Relaxed surfaces of Se5ZnGa2SCuAlNH3 (Pmn21)

Miller indices refer to the conventional cell with roughly a = 3.9 Å, b = 26.4 Å, c = 5.6 Å. A slab's termination, or an adsorbate's site, needn't be the most stable one. Unless it was free, the lattice is the bulk crystal's, which may come from another functional.

A (010) slab (2 Al, 2 Cu, 4 Ga, 6 H, 2 N, 2 S, 10 Se and 2 Zn atoms), relaxed in r2SCAN+rVV10:
30
Lattice="3.8632 0 0 0 5.5668 0 0 0 39.6422" pbc="T T F"
H 0 4.675 7.122
N 0 4.308 8.069
H 0.802 3.68 8.181
H 3.061 3.68 8.181
Se 1.932 1.423 8.886
Al 0 0.123 9.538
Cu 1.932 2.684 11.063
Se 0 4.15 11.263
Se 1.932 1.498 13.097
Ga 0 0.063 13.327
S 0 4.199 15.013
Ga 0 0.041 16.725
Se 1.932 1.52 16.735
Zn 1.932 2.774 18.776
Se 0 4.264 18.794
Se 1.932 1.481 20.849
Zn 0 5.557 20.866
Ga 1.932 2.825 22.917
Se 0 4.303 22.908
S 1.932 1.416 24.629
Ga 1.932 2.847 26.316
Se 0 4.281 26.545
Se 1.932 1.366 28.38
Cu 0 5.467 28.58
Al 1.932 2.906 30.105
Se 0 4.206 30.756
H 1.13 0.897 31.461
H 2.734 0.897 31.461
N 1.932 1.525 31.573
H 1.932 1.892 32.52
